Relaxed surfaces of CsMn6Ge2 (P4/mmm)

Miller indices refer to the conventional cell with roughly a = 4.4 Å, c = 10.1 Å. A slab's termination, or an adsorbate's site, needn't be the most stable one. Unless it was free, the lattice is the bulk crystal's, which may come from another functional.

A (001) slab (4 Cs, 8 Ge and 24 Mn atoms), relaxed in r2SCAN:
36
Lattice="6.2513 0 0 0 6.2513 0 0 0 36.8382" pbc="T T F"
Cs 0 0 8.541
Ge 3.126 0 10.558
Ge 0 3.126 10.558
Mn 1.579 1.579 11.781
Mn 4.673 1.579 11.781
Mn 1.579 4.673 11.781
Mn 4.673 4.673 11.781
Mn 0 0 13.281
Mn 3.126 0 13.303
Mn 0 3.126 13.303
Mn 3.126 3.126 13.326
Mn 1.56 1.56 14.828
Mn 4.691 1.56 14.828
Mn 1.56 4.691 14.828
Mn 4.691 4.691 14.828
Ge 3.126 0 16.051
Ge 0 3.126 16.051
Cs 0 0 18.423
Cs 3.126 3.126 18.415
Ge 3.126 0 20.787
Ge 0 3.126 20.787
Mn 1.566 1.566 22.01
Mn 4.686 1.566 22.01
Mn 1.566 4.686 22.01
Mn 4.686 4.686 22.01
Mn 0 0 23.512
Mn 3.126 0 23.535
Mn 0 3.126 23.535
Mn 3.126 3.126 23.558
Mn 1.547 1.547 25.058
Mn 4.704 1.547 25.058
Mn 1.547 4.704 25.058
Mn 4.704 4.704 25.058
Ge 3.126 0 26.279
Ge 0 3.126 26.279
Cs 3.126 3.126 28.297

A (101) slab (6 Cs, 12 Ge and 36 Mn atoms), relaxed in r2SCAN with the first 20 atoms held:
54
Lattice="4.4204 0 0 0 22.2867 0 0 0 29.7683" pbc="T T F"
Mn 0 7.636 12.855
Mn 0 18.78 12.855
Mn 2.21 9.042 13.463
Mn 2.21 20.186 13.463
Ge 2.21 4.233 13.792
Ge 2.21 15.376 13.792
Mn 0 5.354 14.277
Mn 0 16.497 14.277
Cs 0 1.188 14.884
Mn 2.21 6.76 14.884
Cs 0 12.331 14.884
Mn 2.21 17.903 14.884
Mn 0 8.166 15.492
Mn 0 19.309 15.492
Ge 2.21 9.286 15.976
Ge 2.21 20.429 15.976
Mn 2.21 4.477 16.305
Mn 2.21 15.62 16.305
Mn 0 5.883 16.913
Mn 0 17.026 16.913
Mn 2.21 7.955 8.333
Mn 0 9.279 8.995
Mn 2.21 10.622 9.45
Ge 2.21 5.88 9.739
Ge 2.21 17.296 9.676
Mn 0 7.008 10.218
Mn 0 18.139 10.344
Cs 0 2.912 10.742
Cs 0 14.181 10.733
Mn 2.21 8.478 10.862
Mn 2.21 19.66 10.876
Mn 0 9.953 11.482
Mn 0 21.064 11.624
Ge 2.21 22.158 11.788
Ge 2.21 11.118 11.926
Mn 2.21 17.363 12.229
Mn 2.21 6.225 12.258
Mn 2.21 7.298 17.539
Mn 2.21 18.438 17.509
Ge 2.21 13.545 17.844
Ge 2.21 2.504 17.98
Mn 0 3.597 18.144
Mn 0 14.71 18.288
Mn 2.21 5.002 18.891
Mn 2.21 16.185 18.907
Cs 0 10.48 19.034
Cs 0 21.751 19.025
Mn 0 6.52 19.425
Mn 0 17.656 19.549
Ge 2.21 18.785 20.028
Ge 2.21 7.365 20.091
Mn 2.21 14.044 20.32
Mn 0 15.387 20.774
Mn 2.21 16.712 21.435

A (201) slab (6 Cs, 12 Ge and 36 Mn atoms, net moment 0.1 μB), relaxed in r2SCAN with the first 25 atoms held:
54
Lattice="4.4204 0 0 0 20.9303 0 0 0 30.2467" pbc="T T F"
Mn 2.21 7.568 12.511
Mn 0 18.033 12.511
Mn 0 9.065 12.834
Mn 2.21 19.53 12.834
Mn 0 0.097 13.158
Mn 2.21 10.562 13.158
Ge 2.21 1.29 13.415
Cs 0 14.064 13.914
Ge 2.21 5.908 14.413
Mn 0 7.101 14.671
Mn 2.21 17.566 14.671
Mn 2.21 8.598 14.994
Mn 0 19.063 14.994
Mn 0 10.095 15.318
Mn 2.21 20.56 15.318
Ge 2.21 11.288 15.576
Cs 0 3.132 16.075
Ge 2.21 15.906 16.574
Mn 2.21 6.634 16.831
Mn 0 17.099 16.831
Mn 0 8.131 17.155
Mn 2.21 18.596 17.155
Mn 2.21 9.628 17.478
Mn 0 20.094 17.478
Ge 2.21 0.356 17.736
Mn 2.21 8.558 8.325
Mn 0 9.987 8.72
Mn 2.21 11.411 8.867
Cs 0 14.978 9.683
Ge 2.21 6.781 10.095
Mn 0 7.987 10.352
Mn 2.21 18.555 10.388
Mn 2.21 9.536 10.703
Mn 0 19.949 10.812
Mn 2.21 0.431 11.041
Mn 0 11.054 11.053
Ge 2.21 12.286 11.249
Cs 0 4.103 11.721
Ge 2.21 16.802 12.217
Cs 0 13.066 18.506
Ge 2.21 4.992 18.839
Mn 0 6.1 18.786
Mn 2.21 16.62 18.996
Mn 2.21 7.616 19.257
Mn 0 18.159 19.264
Mn 0 9.214 19.491
Mn 2.21 19.665 19.638
Ge 2.21 10.144 19.992
Cs 0 2.24 20.552
Mn 0 16.185 20.966
Ge 2.21 15.123 21.069
Mn 2.21 17.738 21.425
Mn 0 19.34 21.604
Ge 2.21 20.304 22.105

A (201) slab (6 Cs, 12 Ge and 36 Mn atoms, net moment 0.3 μB), relaxed in r2SCAN with the first 20 atoms held:
54
Lattice="4.4204 0 0 0 20.9303 0 0 0 28.8431" pbc="T T F"
Ge 2.21 2.223 12.012
Cs 0 14.998 12.511
Ge 2.21 6.841 13.01
Mn 0 8.034 13.267
Mn 2.21 18.5 13.267
Mn 2.21 9.532 13.591
Mn 0 19.997 13.591
Mn 2.21 0.564 13.914
Mn 0 11.029 13.914
Ge 2.21 12.222 14.172
Cs 0 4.066 14.671
Ge 2.21 16.84 15.17
Mn 2.21 7.568 15.428
Mn 0 18.033 15.428
Mn 0 9.065 15.751
Mn 2.21 19.53 15.751
Mn 0 0.097 16.075
Mn 2.21 10.562 16.075
Ge 2.21 1.29 16.332
Cs 0 14.064 16.831
Cs 0 15.85 8.321
Ge 2.21 7.919 8.624
Mn 2.21 19.44 8.997
Mn 0 8.887 9.12
Mn 2.21 10.471 9.329
Mn 0 20.822 9.433
Mn 2.21 1.319 9.654
Ge 2.21 13.101 9.687
Mn 0 11.975 9.768
Cs 0 5.065 10.275
Ge 2.21 17.684 10.827
Mn 2.21 8.499 11.104
Mn 0 18.902 11.145
Mn 2.21 20.414 11.442
Mn 0 9.996 11.481
Mn 0 1.018 11.75
Mn 2.21 11.539 11.742
Ge 2.21 5.824 17.331
Mn 0 7.041 17.547
Mn 2.21 17.547 17.585
Mn 2.21 8.61 17.875
Mn 0 19.076 17.858
Mn 0 10.182 18.224
Mn 2.21 20.574 18.237
Ge 2.21 11.374 18.478
Cs 0 3.059 19.114
Mn 0 17.062 19.525
Ge 2.21 15.994 19.61
Mn 2.21 6.774 19.674
Mn 0 8.179 19.858
Mn 2.21 18.617 20.012
Mn 0 20.211 20.214
Mn 2.21 9.613 20.257
Ge 2.21 0.242 20.72

A (203) slab (8 Cs, 16 Ge and 48 Mn atoms, net moment 1.3 μB), relaxed in r2SCAN with the first 37 atoms held:
72
Lattice="4.4204 0 0 0 24.3802 0 0 0 33.5473" pbc="T T F"
Ge 2.21 12.095 13.039
Mn 0 8.584 13.396
Mn 2.21 20.774 13.396
Ge 2.21 5.072 13.754
Mn 2.21 9.869 14.229
Mn 0 22.059 14.229
Cs 0 1.887 14.324
Mn 0 6.096 14.418
Mn 2.21 18.286 14.418
Ge 2.21 23.083 14.893
Mn 2.21 7.381 15.251
Mn 0 19.571 15.251
Ge 2.21 16.06 15.609
Mn 0 8.667 16.084
Mn 2.21 20.857 16.084
Cs 0 12.875 16.178
Mn 2.21 4.894 16.272
Mn 0 17.084 16.272
Ge 2.21 9.691 16.748
Mn 0 6.179 17.106
Mn 2.21 18.369 17.106
Ge 2.21 2.667 17.463
Mn 2.21 7.464 17.939
Mn 0 19.655 17.939
Cs 0 23.863 18.033
Mn 0 3.692 18.127
Mn 2.21 15.882 18.127
Ge 2.21 20.679 18.603
Mn 2.21 4.977 18.96
Mn 0 17.167 18.96
Ge 2.21 13.655 19.318
Mn 0 6.262 19.793
Mn 2.21 18.452 19.793
Cs 0 10.471 19.888
Mn 2.21 2.49 19.982
Mn 0 14.68 19.982
Ge 2.21 7.287 20.457
Ge 2.21 21.134 8.176
Cs 0 18.196 8.687
Mn 0 21.906 8.976
Mn 2.21 23.233 9.762
Ge 2.21 7.691 10.016
Cs 0 4.387 10.503
Mn 0 0.095 10.733
Mn 2.21 20.746 10.717
Mn 0 8.409 10.819
Ge 2.21 1.162 11.073
Mn 2.21 9.809 11.614
Mn 0 21.99 11.587
Ge 2.21 18.458 11.858
Mn 2.21 23.324 12.391
Mn 2.21 7.293 12.539
Mn 0 11.055 12.595
Cs 0 15.277 12.611
Mn 0 19.496 12.57
Mn 0 3.769 20.836
Mn 2.21 16.008 20.821
Ge 2.21 0.21 21.169
Mn 2.21 5.114 21.654
Mn 0 17.334 21.67
Mn 0 1.248 21.793
Mn 2.21 13.659 21.849
Cs 0 21.404 21.765
Ge 2.21 18.372 22.337
Mn 0 14.898 22.544
Mn 2.21 2.655 22.649
Mn 2.21 16.104 23.397
Mn 0 4.057 23.542
Mn 2.21 0.302 23.702
Ge 2.21 5.045 24.174
Mn 0 1.583 24.348
Mn 2.21 2.776 25.229

A (110) slab (8 Cs, 16 Ge and 48 Mn atoms), relaxed in r2SCAN:
72
Lattice="6.2513 0 0 0 20.4582 0 0 0 28.8827" pbc="T T F"
Mn 1.647 1.484 8.204
Mn 4.604 1.484 8.204
Mn 1.647 18.974 8.204
Mn 4.604 18.974 8.204
Cs 3.126 5.385 9.422
Cs 3.126 15.073 9.422
Mn 0 0 9.628
Ge 0 2.807 9.565
Ge 0 17.652 9.565
Mn 3.126 0 9.673
Ge 0 7.653 9.798
Mn 0 10.229 9.849
Ge 0 12.805 9.798
Mn 3.126 10.229 10.062
Mn 1.55 1.554 11.202
Mn 4.701 1.554 11.202
Mn 1.55 18.904 11.202
Mn 4.701 18.904 11.202
Mn 1.464 8.709 11.494
Mn 4.787 8.709 11.494
Mn 1.464 11.75 11.494
Mn 4.787 11.75 11.494
Ge 3.126 2.788 12.739
Ge 3.126 17.671 12.739
Mn 0 0 12.762
Mn 3.126 0 12.758
Cs 0 5.126 12.824
Cs 0 15.332 12.824
Ge 3.126 7.488 12.941
Ge 3.126 12.97 12.941
Mn 0 10.229 13.085
Mn 3.126 10.229 13.054
Mn 1.552 1.556 14.293
Mn 4.7 1.556 14.293
Mn 1.552 18.902 14.293
Mn 4.7 18.902 14.293
Mn 1.574 8.673 14.581
Mn 4.677 8.673 14.581
Mn 1.574 11.785 14.581
Mn 4.677 11.785 14.581
Mn 0 0 15.821
Mn 3.126 0 15.788
Ge 0 2.741 15.933
Ge 0 17.717 15.933
Cs 3.126 5.103 16.051
Ge 0 7.442 16.135
Mn 0 10.229 16.116
Mn 3.126 10.229 16.111
Ge 0 13.016 16.135
Cs 3.126 15.355 16.051
Mn 1.662 1.521 17.38
Mn 4.589 1.521 17.38
Mn 1.662 18.938 17.38
Mn 4.589 18.938 17.38
Mn 1.576 8.676 17.672
Mn 4.676 8.676 17.672
Mn 1.576 11.782 17.672
Mn 4.676 11.782 17.672
Mn 0 0 18.812
Mn 3.126 0 19.026
Ge 3.126 2.576 19.077
Ge 3.126 17.882 19.077
Mn 0 10.229 19.202
Mn 3.126 10.229 19.247
Ge 3.126 7.423 19.309
Ge 3.126 13.035 19.309
Cs 0 4.844 19.453
Cs 0 15.614 19.453
Mn 1.478 8.745 20.671
Mn 4.773 8.745 20.671
Mn 1.478 11.713 20.671
Mn 4.773 11.713 20.671

A (221) slab (8 Cs, 16 Ge and 48 Mn atoms, net moment 0.9 μB), relaxed in r2SCAN with the first 28 atoms held:
72
Lattice="6.2513 0 0 3.1257 20.6956 0 0 0 29.3863" pbc="T T F"
Cs 3.126 14.696 12.284
Ge 6.251 17.031 12.64
Mn 1.563 7.89 12.825
Mn 4.689 7.89 12.825
Mn 3.126 19.751 13.056
Mn 6.251 19.751 13.056
Mn 4.689 10.918 13.287
Mn 7.814 10.918 13.287
Ge 3.126 1.777 13.472
Cs 6.251 4.112 13.829
Ge 3.126 6.447 14.185
Mn 4.689 18.001 14.37
Mn 7.814 18.001 14.37
Mn 3.126 9.168 14.601
Mn 6.251 9.168 14.601
Mn 1.563 0.334 14.832
Mn 4.689 0.334 14.832
Ge 3.126 11.888 15.017
Cs 6.251 14.223 15.373
Ge 3.126 16.559 15.73
Mn 1.563 7.417 15.915
Mn 4.689 7.417 15.915
Mn 3.126 19.279 16.146
Mn 6.251 19.279 16.146
Mn 4.689 10.446 16.377
Mn 7.814 10.446 16.377
Ge 6.251 1.305 16.562
Cs 3.126 3.64 16.918
Mn 4.767 18.972 8.297
Mn 7.735 18.972 8.297
Mn 1.642 1.185 8.738
Mn 4.609 1.185 8.738
Cs 6.251 15.255 9.139
Ge 3.126 17.461 9.477
Mn 1.642 8.408 9.852
Mn 4.609 8.408 9.852
Mn 3.126 20.21 9.937
Mn 6.251 20.207 9.963
Ge 6.251 2.271 10.306
Mn 4.605 11.315 10.296
Mn 7.897 11.315 10.296
Cs 3.126 4.595 10.606
Ge 6.251 6.904 11.025
Mn 4.679 18.478 11.281
Mn 7.824 18.478 11.281
Mn 3.126 9.636 11.518
Mn 6.251 9.644 11.511
Mn 1.558 0.795 11.735
Mn 4.693 0.795 11.735
Ge 6.251 12.418 11.856
Ge 6.251 5.967 17.305
Mn 4.735 17.524 17.424
Mn 7.768 17.524 17.424
Mn 3.126 8.667 17.628
Mn 6.251 8.697 17.671
Mn 4.739 20.578 17.888
Mn 7.764 20.578 17.888
Ge 6.251 11.391 18.153
Ge 6.251 16.193 18.801
Mn 1.608 6.918 18.983
Mn 4.643 6.918 18.983
Cs 3.126 13.835 19.128
Mn 3.126 18.837 19.081
Mn 6.251 18.818 19.19
Mn 1.697 9.984 19.378
Mn 4.555 9.984 19.378
Ge 3.126 0.748 19.605
Ge 3.126 5.459 20.25
Cs 6.251 3.068 20.407
Mn 6.251 8.352 20.642
Mn 3.126 8.052 20.78
Ge 3.126 10.443 21.382

A (221) slab (8 Cs, 16 Ge and 48 Mn atoms, net moment 0.7 μB), relaxed in r2SCAN with the first 29 atoms held:
72
Lattice="6.2513 0 0 3.1257 20.6956 0 0 0 28.3825" pbc="T T F"
Mn 1.563 8.362 11.821
Mn 4.689 8.362 11.821
Mn 3.126 20.224 12.052
Mn 6.251 20.224 12.052
Mn 4.689 11.39 12.284
Mn 7.814 11.39 12.284
Ge 6.251 2.249 12.468
Cs 3.126 4.584 12.825
Ge 6.251 6.919 13.181
Mn 4.689 18.473 13.366
Mn 7.814 18.473 13.366
Mn 3.126 9.64 13.597
Mn 6.251 9.64 13.597
Mn 1.563 0.806 13.829
Mn 4.689 0.806 13.829
Ge 6.251 12.36 14.013
Cs 3.126 14.696 14.37
Ge 6.251 17.031 14.726
Mn 1.563 7.89 14.911
Mn 4.689 7.89 14.911
Mn 3.126 19.751 15.142
Mn 6.251 19.751 15.142
Mn 4.689 10.918 15.373
Mn 7.814 10.918 15.373
Ge 3.126 1.777 15.558
Cs 6.251 4.112 15.915
Ge 3.126 6.447 16.271
Mn 4.689 18.001 16.456
Mn 7.814 18.001 16.456
Cs 3.126 16.046 7.986
Ge 6.251 18.074 8.55
Mn 1.48 8.872 8.854
Mn 4.771 8.872 8.854
Mn 6.251 20.693 8.975
Mn 0 0.002 9.127
Mn 4.773 11.798 9.294
Mn 7.73 11.798 9.294
Ge 3.126 2.607 9.35
Cs 6.251 4.913 9.41
Ge 3.126 7.37 10.018
Mn 4.756 18.96 10.294
Mn 7.747 18.96 10.294
Mn 3.126 10.12 10.502
Mn 6.251 10.115 10.516
Mn 1.634 1.283 10.783
Mn 4.617 1.283 10.783
Ge 3.126 12.9 10.845
Cs 6.251 15.213 11.318
Ge 3.126 17.528 11.582
Mn 6.251 9.146 16.615
Mn 3.126 9.17 16.657
Mn 1.553 0.349 16.918
Mn 4.698 0.349 16.918
Ge 3.126 11.845 17.155
Cs 6.251 14.113 17.82
Ge 3.126 16.534 17.886
Mn 1.515 7.396 17.963
Mn 4.736 7.396 17.963
Mn 3.126 19.289 18.247
Mn 6.251 19.296 18.215
Mn 4.818 10.429 18.381
Mn 7.685 10.429 18.381
Ge 6.251 1.345 18.721
Ge 6.251 5.946 19.247
Cs 3.126 3.759 19.356
Mn 4.768 17.622 19.448
Mn 7.735 17.622 19.448
Mn 3.126 8.793 19.634
Mn 6.251 8.518 19.777
Mn 4.771 20.54 19.884
Mn 7.732 20.54 19.884
Ge 6.251 10.917 20.368

A (110) slab (8 Cs, 16 Ge and 48 Mn atoms), relaxed in r2SCAN with the first 36 atoms held:
72
Lattice="6.2513 0 0 0 20.4582 0 0 0 27.3198" pbc="T T F"
Mn 1.563 1.532 11.316
Mn 4.689 1.532 11.316
Mn 1.563 8.697 11.316
Mn 4.689 8.697 11.316
Mn 1.563 11.761 11.316
Mn 4.689 11.761 11.316
Mn 1.563 18.926 11.316
Mn 4.689 18.926 11.316
Mn 0 0 12.879
Mn 3.126 0 12.879
Ge 3.126 2.752 12.879
Cs 0 5.115 12.879
Ge 3.126 7.477 12.879
Mn 0 10.229 12.879
Mn 3.126 10.229 12.879
Ge 3.126 12.981 12.879
Cs 0 15.344 12.879
Ge 3.126 17.706 12.879
Mn 1.563 1.532 14.441
Mn 4.689 1.532 14.441
Mn 1.563 8.697 14.441
Mn 4.689 8.697 14.441
Mn 1.563 11.761 14.441
Mn 4.689 11.761 14.441
Mn 1.563 18.926 14.441
Mn 4.689 18.926 14.441
Mn 0 0 16.004
Mn 3.126 0 16.004
Ge 0 2.752 16.004
Cs 3.126 5.115 16.004
Ge 0 7.477 16.004
Mn 0 10.229 16.004
Mn 3.126 10.229 16.004
Ge 0 12.981 16.004
Cs 3.126 15.344 16.004
Ge 0 17.706 16.004
Mn 1.643 1.473 8.299
Mn 4.609 1.473 8.299
Mn 1.643 8.756 8.299
Mn 4.609 8.756 8.299
Mn 1.643 11.702 8.299
Mn 4.609 11.702 8.299
Mn 1.643 18.985 8.299
Mn 4.609 18.985 8.299
Cs 3.126 5.115 9.626
Cs 3.126 15.344 9.626
Mn 0 0 9.738
Ge 0 2.778 9.685
Ge 0 7.451 9.685
Mn 0 10.229 9.738
Ge 0 13.007 9.685
Ge 0 17.68 9.685
Mn 3.126 0 9.763
Mn 3.126 10.229 9.763
Mn 1.612 1.546 17.533
Mn 4.64 1.546 17.533
Mn 1.612 8.683 17.533
Mn 4.64 8.683 17.533
Mn 1.612 11.775 17.533
Mn 4.64 11.775 17.533
Mn 1.612 18.912 17.533
Mn 4.64 18.912 17.533
Mn 0 0 18.975
Mn 0 10.229 18.975
Mn 3.126 0 19.085
Ge 3.126 2.665 19.097
Ge 3.126 7.565 19.097
Mn 3.126 10.229 19.085
Ge 3.126 12.894 19.097
Ge 3.126 17.794 19.097
Cs 0 5.115 19.485
Cs 0 15.344 19.485

A (111) slab (8 Cs, 16 Ge and 48 Mn atoms), relaxed in r2SCAN with the first 28 atoms held:
72
Lattice="6.2513 0 0 0 21.392 0 0 0 28.0942" pbc="T T F"
Mn 1.563 0.095 12.074
Mn 4.689 0.095 12.074
Mn 1.563 10.791 12.074
Mn 4.689 10.791 12.074
Ge 0 6.237 12.317
Ge 3.126 16.933 12.317
Mn 0 8.869 13.121
Mn 3.126 8.869 13.121
Mn 0 19.565 13.121
Mn 3.126 19.565 13.121
Ge 3.126 0.805 13.926
Ge 0 11.501 13.926
Mn 1.563 6.948 14.168
Mn 4.689 6.948 14.168
Mn 1.563 17.644 14.168
Mn 4.689 17.644 14.168
Cs 0 3.064 14.616
Cs 3.126 13.76 14.616
Mn 1.563 9.877 15.064
Mn 4.689 9.877 15.064
Mn 1.563 20.573 15.064
Mn 4.689 20.573 15.064
Ge 3.126 5.324 15.306
Ge 0 16.02 15.306
Mn 0 7.956 16.111
Mn 3.126 7.956 16.111
Mn 0 18.652 16.111
Mn 3.126 18.652 16.111
Mn 1.486 8.802 8.308
Mn 4.765 8.802 8.308
Mn 1.639 19.498 8.308
Mn 4.612 19.498 8.308
Cs 0 4.989 8.614
Cs 3.126 15.685 8.614
Mn 1.645 0.919 9.174
Mn 4.607 0.919 9.174
Mn 1.481 11.615 9.174
Mn 4.77 11.615 9.174
Ge 3.126 7.129 9.253
Ge 0 17.825 9.253
Mn 0 9.773 10.134
Mn 3.126 9.784 10.127
Mn 0 20.48 10.127
Mn 3.126 20.469 10.134
Ge 0 1.787 10.878
Ge 3.126 12.483 10.878
Mn 1.572 7.869 11.184
Mn 4.68 7.869 11.184
Mn 1.554 18.565 11.184
Mn 4.697 18.565 11.184
Cs 3.126 3.998 11.718
Cs 0 14.694 11.718
Ge 3.126 10.557 16.958
Ge 0 21.253 16.958
Mn 1.531 6.007 17.137
Mn 4.72 6.007 17.137
Mn 1.594 16.703 17.137
Mn 4.657 16.703 17.137
Mn 1.439 8.998 17.998
Mn 4.812 8.998 17.998
Mn 1.686 19.694 17.998
Mn 4.565 19.694 17.998
Ge 0 4.403 18.186
Ge 3.126 15.099 18.186
Cs 3.126 2.115 18.305
Cs 0 12.811 18.305
Mn 3.126 7.18 18.998
Mn 0 17.876 18.998
Mn 0 6.887 19.075
Mn 3.126 17.583 19.075
Ge 0 9.166 20.034
Ge 3.126 19.862 20.034

A (112) slab (10 Cs, 20 Ge and 60 Mn atoms), relaxed in r2SCAN:
90
Lattice="6.2513 0 0 0 23.9761 0 0 0 31.3127" pbc="T T F"
Mn 1.65 21.854 8.281
Mn 4.601 21.854 8.281
Ge 0 20.048 8.775
Ge 0 8.331 9.024
Mn 1.65 0.423 9.819
Mn 4.601 0.423 9.819
Cs 0 4.696 10.177
Cs 0 16.486 10.176
Mn 0 22.388 10.266
Mn 3.126 22.375 10.312
Mn 0 10.515 10.412
Mn 3.126 10.47 10.632
Mn 1.56 20.251 10.805
Mn 4.691 20.251 10.805
Mn 1.48 8.366 10.987
Mn 4.771 8.366 10.987
Ge 3.126 6.526 11.546
Ge 3.126 18.384 11.48
Ge 0 12.708 11.577
Ge 0 0.854 11.667
Mn 1.55 22.88 12.416
Mn 4.702 22.88 12.416
Mn 1.439 10.909 12.66
Mn 4.812 10.909 12.66
Cs 3.126 14.701 12.893
Mn 0 20.744 12.932
Mn 3.126 20.753 12.922
Cs 3.126 2.807 13.069
Mn 3.126 8.781 13.119
Mn 0 8.749 13.155
Mn 1.563 18.634 13.457
Mn 4.688 18.634 13.457
Mn 1.568 6.653 13.556
Mn 4.683 6.653 13.556
Ge 0 16.758 14.102
Ge 0 4.789 14.239
Ge 3.126 23.088 14.389
Ge 3.126 11.138 14.521
Mn 1.557 21.213 15.067
Mn 4.694 21.213 15.067
Mn 1.569 9.256 15.23
Mn 4.682 9.256 15.23
Mn 0 19.075 15.615
Mn 3.126 19.085 15.611
Cs 0 1.114 15.652
Mn 0 7.13 15.688
Mn 3.126 7.12 15.693
Cs 0 13.102 15.652
Mn 1.569 16.948 16.074
Mn 4.682 16.948 16.074
Mn 1.557 4.991 16.237
Mn 4.694 4.991 16.237
Ge 3.126 15.067 16.782
Ge 3.126 3.117 16.914
Ge 0 21.416 17.065
Ge 0 9.446 17.202
Mn 1.568 19.552 17.748
Mn 4.683 19.552 17.748
Mn 1.563 7.571 17.847
Mn 4.688 7.571 17.847
Mn 0 17.456 18.149
Mn 3.126 17.423 18.185
Cs 3.126 23.398 18.235
Mn 0 5.46 18.372
Mn 3.126 5.452 18.382
Cs 3.126 11.503 18.411
Mn 1.439 15.295 18.643
Mn 4.812 15.295 18.643
Mn 1.55 3.324 18.887
Mn 4.702 3.324 18.887
Ge 0 1.374 19.637
Ge 0 13.495 19.725
Ge 3.126 7.82 19.824
Ge 3.126 19.678 19.758
Mn 1.479 17.838 20.317
Mn 4.772 17.838 20.317
Mn 1.56 5.954 20.499
Mn 4.691 5.954 20.499
Mn 3.126 15.734 20.672
Mn 0 15.687 20.891
Mn 0 3.817 21.038
Mn 3.126 3.829 20.992
Cs 0 9.718 21.128
Cs 0 21.508 21.127
Mn 1.65 1.805 21.485
Mn 4.601 1.805 21.485
Ge 0 17.872 22.281
Ge 0 6.156 22.529
Mn 1.65 4.35 23.023
Mn 4.601 4.35 23.023

A (223) slab (10 Cs, 20 Ge and 60 Mn atoms, net moment 0.5 μB), relaxed in r2SCAN with the first 41 atoms held:
90
Lattice="6.2513 0 0 3.1257 22.5048 0 0 0 32.3721" pbc="T T F"
Mn 3.126 6.694 13.09
Mn 6.251 6.694 13.09
Ge 6.251 14.793 13.364
Mn 4.689 19.339 13.729
Mn 7.814 19.339 13.729
Cs 3.126 0.742 13.801
Mn 1.563 4.651 13.873
Mn 4.689 4.651 13.873
Ge 3.126 9.196 14.237
Mn 3.126 17.295 14.511
Mn 6.251 17.295 14.511
Ge 6.251 2.89 14.785
Mn 1.563 7.435 15.149
Mn 4.689 7.435 15.149
Cs 6.251 11.344 15.221
Mn 4.689 15.252 15.294
Mn 7.814 15.252 15.294
Ge 6.251 19.797 15.658
Mn 3.126 5.392 15.932
Mn 6.251 5.392 15.932
Ge 3.126 13.491 16.206
Mn 4.689 18.037 16.57
Mn 7.814 18.037 16.57
Cs 3.126 21.945 16.642
Mn 1.563 3.348 16.714
Mn 4.689 3.348 16.714
Ge 6.251 7.894 17.079
Mn 3.126 15.993 17.352
Mn 6.251 15.993 17.352
Ge 3.126 1.587 17.626
Mn 1.563 6.133 17.991
Mn 4.689 6.133 17.991
Cs 3.126 10.041 18.063
Mn 4.689 13.949 18.135
Mn 7.814 13.949 18.135
Ge 3.126 18.495 18.499
Mn 3.126 4.089 18.773
Mn 6.251 4.089 18.773
Ge 6.251 12.189 19.047
Mn 4.689 16.734 19.411
Mn 7.814 16.734 19.411
Mn 1.653 7.234 8.326
Mn 4.598 7.234 8.326
Ge 6.251 5.508 9.042
Mn 1.651 9.941 9.542
Mn 4.6 9.941 9.542
Cs 6.251 14.077 9.524
Mn 4.763 17.869 9.729
Mn 7.74 17.869 9.729
Mn 6.251 8.001 10.231
Mn 3.126 7.996 10.277
Ge 3.126 16.086 10.459
Cs 6.251 2.201 10.834
Mn 4.769 20.535 10.949
Mn 7.734 20.535 10.949
Mn 1.563 5.954 11.035
Mn 4.689 5.954 11.035
Ge 6.251 10.584 11.329
Mn 3.126 18.601 11.655
Mn 6.251 18.592 11.666
Ge 3.126 4.181 11.937
Mn 1.551 8.743 12.308
Mn 4.7 8.743 12.308
Cs 3.126 12.674 12.483
Mn 4.68 16.572 12.467
Mn 7.823 16.572 12.467
Ge 3.126 21.166 12.759
Mn 1.508 2.001 19.529
Mn 4.743 2.001 19.529
Cs 6.251 20.652 19.483
Ge 3.126 6.553 19.964
Mn 3.126 14.71 20.098
Mn 6.251 14.728 20.154
Ge 6.251 0.249 20.455
Mn 1.439 4.86 20.778
Mn 4.813 4.86 20.778
Mn 4.647 12.657 20.929
Mn 7.856 12.657 20.929
Ge 6.251 17.191 21.376
Mn 3.126 2.918 21.51
Mn 6.251 2.614 21.574
Cs 6.251 8.612 21.572
Ge 3.126 10.916 21.758
Mn 4.559 15.482 22.146
Mn 7.943 15.482 22.146
Cs 3.126 19.157 22.542
Ge 6.251 4.729 22.825
Mn 6.251 13.566 22.919
Mn 3.126 13.252 22.979
Ge 3.126 15.39 24.194
